Relaxed crystal structures

VO(OH)2 (C2/c), relaxed in r2SCAN+rVV10:
{"group": "C2/c", "cell": {"a": 10.447, "b": 3.855, "c": 5.958, "beta": 123.77}, "sites": [["V", "4e", 0, 0.0853, 0.25], ["O", "4e", 0, 0.506, 0.25], ["O", "8f", 0.149, 0.0026, 0.146], ["H", "8f", 0.2256, 0.1889, 0.7393]]}

VO(OH) (Pnma), relaxed in r2SCAN+rVV10:
{"group": "Pbnm", "cell": {"a": 4.572, "b": 9.821, "c": 3.067}, "sites": [["V", "4c", 0.0447, 0.8536, 0.25], ["O", "4c", 0.7177, 0.2044, 0.25], ["O", "4c", 0.2004, 0.0528, 0.25], ["H", "4c", 0.4051, 0.0816, 0.25]]}

VO(OH) (Pmn21), relaxed in r2SCAN+rVV10:
{"group": "P2_1nm", "cell": {"a": 4.968, "b": 4.455, "c": 2.919}, "sites": [["V", "2a", 0, 0.2762, 0], ["O", "2a", 0.3383, 0.4928, 0], ["O", "2a", 0.6435, 0.0106, 0], ["H", "2a", 0.5191, 0.1869, 0]]}

VO(OH) (P21/c), relaxed in r2SCAN+rVV10:
{"group": "P2_1/c", "cell": {"a": 5.323, "b": 4.973, "c": 5.339, "beta": 113.6}, "sites": [["V", "4e", 0.7707, 0.0116, 0.7691], ["O", "4e", 0.3688, 0.1469, 0.6275], ["O", "4e", 0.8732, 0.1599, 0.1309], ["H", "4e", 0.2788, 0.0271, 0.7169]]}

V2O3H(OH)2 (C2/m), relaxed in r2SCAN+rVV10:
{"group": "C2/m", "cell": {"a": 11.864, "b": 3.016, "c": 4.708, "beta": 99.89}, "sites": [["V", "4i", 0.1313, 0, 0.8742], ["O", "2a", 0, 0, 0], ["O", "4i", 0.1974, 0.5, 0.156], ["O", "4i", 0.0999, 0.5, 0.61], ["H", "4i", 0.1644, 0.5, 0.3399], ["H", "2d", 0, 0.5, 0.5]]}

VO(OH) (Pca21), relaxed in r2SCAN+rVV10:
{"group": "Pca2_1", "cell": {"a": 5.764, "b": 4.441, "c": 5.102}, "sites": [["V", "4a", 0.8852, 0.7221, 0.25], ["O", "4a", 0.1444, 0.9917, 0.4243], ["O", "4a", 0.1241, 0.4997, 0.081], ["H", "4a", 0.2349, 0.8195, 0.4945]]}

VO(OH) (P213), relaxed in r2SCAN+rVV10:
{"group": "P2_13", "cell": {"a": 4.975}, "sites": [["V", "4a", 0.0138, 0.0138, 0.0138], ["O", "4a", 0.3538, 0.3538, 0.3538], ["O", "4a", 0.645, 0.645, 0.645], ["H", "4a", 0.4711, 0.4711, 0.4711]]}

VO(OH) (Pna21), relaxed in r2SCAN+rVV10:
{"group": "Pna2_1", "cell": {"a": 5.079, "b": 5.766, "c": 4.426}, "sites": [["V", "4a", 0.2327, 0.8787, 0], ["O", "4a", 0.4417, 0.135, 0.2246], ["O", "4a", 0.587, 0.3699, 0.7376], ["H", "4a", 0.4975, 0.2249, 0.0422]]}

VO(OH) (P212121), relaxed in r2SCAN+rVV10:
{"group": "P2_12_12_1", "cell": {"a": 4.965, "b": 4.433, "c": 5.865}, "sites": [["V", "4a", 0.2336, 0.9886, 0.8738], ["O", "4a", 0.5978, 0.2253, 0.8744], ["O", "4a", 0.8968, 0.7458, 0.8757], ["H", "4a", 0.7159, 0.0409, 0.88]]}
